Relaxed structures: C2/c NdNbO4(22-1) on Fd-3m Ge(111)

1 cell of NdNbO4(22-1) on 4 of Ge(111), with [1-10] along [1-21]; the film is strained by +4.8% and +1.5% in the plane and −2.2% along its normal. The learned potential PET-MAD placed the film on the substrate, for up to three pairs of terminations. DFT then relaxed up to 6 Å on each side of the interface, with the rest of the substrate held and the rest of the film rigid, and the same atoms of each slab alone.

The interface (56 Ge, 4 H, 12 Nb, 12 Nd and 48 O atoms), relaxed in r2SCAN+rVV10:
132
Lattice="0 6.9296 0 -8.0016 0 0 0 0 56" pbc="T T F"
H -5.991 1.156 6.997
H -1.99 1.156 6.997
H -7.991 4.621 6.997
H -3.99 4.621 6.997
Ge -5.992 1.157 8.538
Ge -1.992 1.157 8.538
Ge -7.993 4.622 8.538
Ge -3.992 4.622 8.538
Ge -7.994 2.312 9.318
Ge -3.993 2.312 9.318
Ge -5.993 5.776 9.318
Ge -1.992 5.776 9.318
Ge -7.994 2.311 11.762
Ge -3.993 2.311 11.762
Ge -5.994 5.775 11.762
Ge -1.993 5.775 11.762
Ge -7.995 0.001 12.585
Ge -3.994 0.001 12.585
Ge -5.994 3.465 12.585
Ge -1.994 3.465 12.585
Ge -4.001 0 15.034
Ge 0 0 15.034
Ge -6.001 3.465 15.034
Ge -2 3.465 15.034
Ge -6.001 1.155 15.85
Ge -2 1.155 15.85
Ge -4.001 4.62 15.85
Ge 0 4.62 15.85
Ge -6.001 1.155 18.3
Ge -2 1.155 18.3
Ge -4.001 4.62 18.3
Ge 0 4.62 18.3
Ge -4.001 2.31 19.117
Ge 0 2.31 19.117
Ge -6.001 5.775 19.117
Ge -2 5.775 19.117
Ge -4.001 2.31 21.567
Ge 0 2.31 21.567
Ge -6.001 5.775 21.567
Ge -2 5.775 21.567
Ge -4.001 0 22.384
Ge 0 0 22.384
Ge -6.001 3.465 22.384
Ge -2 3.465 22.384
Ge -6.012 3.437 24.829
Ge -2.013 3.441 24.837
Ge -7.998 6.889 24.845
Ge -3.998 6.895 24.837
Ge -5.985 1.125 25.641
Ge -2.006 1.127 25.649
Ge -4.022 4.577 25.662
Ge -0.007 4.571 25.658
Ge -6.126 0.993 28.117
Ge -1.915 1.101 28.137
Ge -7.947 4.463 28.094
Ge -4.151 4.589 28.155
Ge -4.055 2.173 28.528
Ge -2 5.635 28.742
Ge -7.98 2.231 29.127
Ge -6.121 5.697 29.152
O -1.924 5.678 30.569
O -4.25 0.617 31.552
O -2.222 3.002 31.695
O -5.559 3.249 31.918
Nb -3.915 2.297 32.166
Nd -5.692 5.674 32.245
Nd -7.941 2.298 32.259
Nb -1.83 5.484 32.389
O -0.098 4.661 32.658
O -1.401 0.309 32.861
O -3.605 5.041 32.982
O -6.386 0.72 33.485
O -3.64 2.163 34.006
O -0.371 2.669 34.54
O -6.228 5.007 34.547
O -1.706 5.243 34.783
Nb -7.99 4.417 35.055
Nd -2.04 0.805 35.18
Nd -4.008 4.193 35.239
Nb -6.051 0.589 35.321
O -4.327 6.708 35.603
O -5.745 2.332 35.868
O -7.795 6.925 35.886
O -2.469 2.79 36.5
O -7.741 4.244 36.879
O -2.436 0.188 37.502
O -4.551 4.709 37.492
O -5.894 0.279 37.792
Nb -4.172 6.451 38.035
Nd -6.188 2.834 38.158
Nd -0.179 6.207 38.197
Nb -2.196 2.592 38.319
O -0.475 1.836 38.566
O -3.933 1.931 38.854
O -1.81 4.333 38.862
O -6.622 4.801 39.473
O -3.892 6.254 39.852
O -6.589 2.198 40.475
O -0.703 6.719 40.465
O -2.045 2.29 40.765
Nb -0.324 1.532 41.008
Nd -2.339 4.845 41.131
Nd -4.332 1.288 41.169
Nb -6.349 4.603 41.292
O -4.628 3.846 41.539
O -0.084 3.941 41.827
O -5.963 6.343 41.835
O -2.773 6.811 42.446
O -0.043 1.335 42.825
O -4.764 1.797 43.505
O -2.758 4.148 43.489
O -6.182 4.344 43.732
Nb -4.471 3.534 44.065
Nd -6.534 6.859 44.127
Nd -0.467 3.348 44.204
Nb -2.539 6.634 44.286
O -0.846 5.835 44.481
O -2.157 1.445 44.886
O -4.285 6.023 44.869
O -6.841 1.969 45.443
O -4.148 3.401 45.898
O -1.144 3.801 46.508
O -6.895 5.98 46.456
O -2.414 6.439 46.783
Nd -2.502 1.852 47.121
Nb -0.695 5.553 47.14
Nd -4.788 5.411 47.154
Nb -6.57 1.834 47.281
O -4.953 0.849 47.591
O -0.271 1.176 47.783
O -6.149 3.481 47.927
O -0.709 5.305 48.852

The strained slab of C2/c NdNbO4(22-1) alone (12 Nb, 12 Nd and 48 O atoms), relaxed in r2SCAN+rVV10:
72
Lattice="0 6.9296 0 -8.0016 0 0 0 0 32" pbc="T T F"
O -1.871 5.647 6.906
O -4.4 0.511 7.887
O -2.292 2.829 7.958
O -5.638 3.168 8.153
Nb -4 2.193 8.469
Nb -1.884 5.443 8.614
Nd -0.073 2.219 8.669
Nd -5.755 5.55 8.652
O -0.143 4.579 9.001
O -1.433 0.268 9.228
O -3.673 4.936 9.295
O -6.448 0.653 9.823
O -3.718 2.085 10.307
O -0.429 2.608 10.865
O -6.258 4.962 10.876
O -1.758 5.171 11.249
Nb -0.049 4.375 11.399
Nd -2.101 0.717 11.511
Nd -4.022 4.122 11.572
Nb -6.093 0.522 11.659
O -4.368 6.641 11.937
O -5.792 2.265 12.201
O -7.833 6.848 12.219
O -2.507 2.716 12.836
O -7.779 4.17 13.215
O -2.475 0.113 13.838
O -4.59 4.635 13.828
O -5.933 0.205 14.128
Nb -4.211 6.377 14.371
Nd -6.226 2.76 14.494
Nd -0.218 6.133 14.532
Nb -2.235 2.518 14.655
O -0.514 1.762 14.902
O -3.971 1.856 15.19
O -1.848 4.259 15.198
O -6.66 4.727 15.809
O -3.931 6.18 16.188
O -6.628 2.124 16.811
O -0.741 6.645 16.801
O -2.084 2.216 17.101
Nb -0.362 1.458 17.344
Nd -4.371 1.214 17.505
Nd -2.377 4.771 17.467
Nb -6.388 4.529 17.628
O -4.667 3.772 17.875
O -0.123 3.867 18.163
O -6.001 6.269 18.171
O -2.812 6.737 18.782
O -0.082 1.261 19.161
O -4.803 1.723 19.841
O -2.797 4.074 19.825
O -6.221 4.27 20.068
Nb -4.51 3.46 20.401
Nd -0.506 3.274 20.54
Nd -6.573 6.785 20.463
Nb -2.578 6.56 20.622
O -0.884 5.761 20.817
O -2.196 1.371 21.222
O -4.324 5.949 21.205
O -6.88 1.895 21.779
O -4.187 3.326 22.234
O -1.183 3.727 22.844
O -6.934 5.906 22.792
O -2.453 6.364 23.119
Nd -2.541 1.778 23.457
Nd -4.827 5.337 23.49
Nb -0.734 5.479 23.476
Nb -6.609 1.76 23.617
O -4.992 0.775 23.927
O -0.31 1.102 24.119
O -6.187 3.407 24.263
O -0.748 5.231 25.188
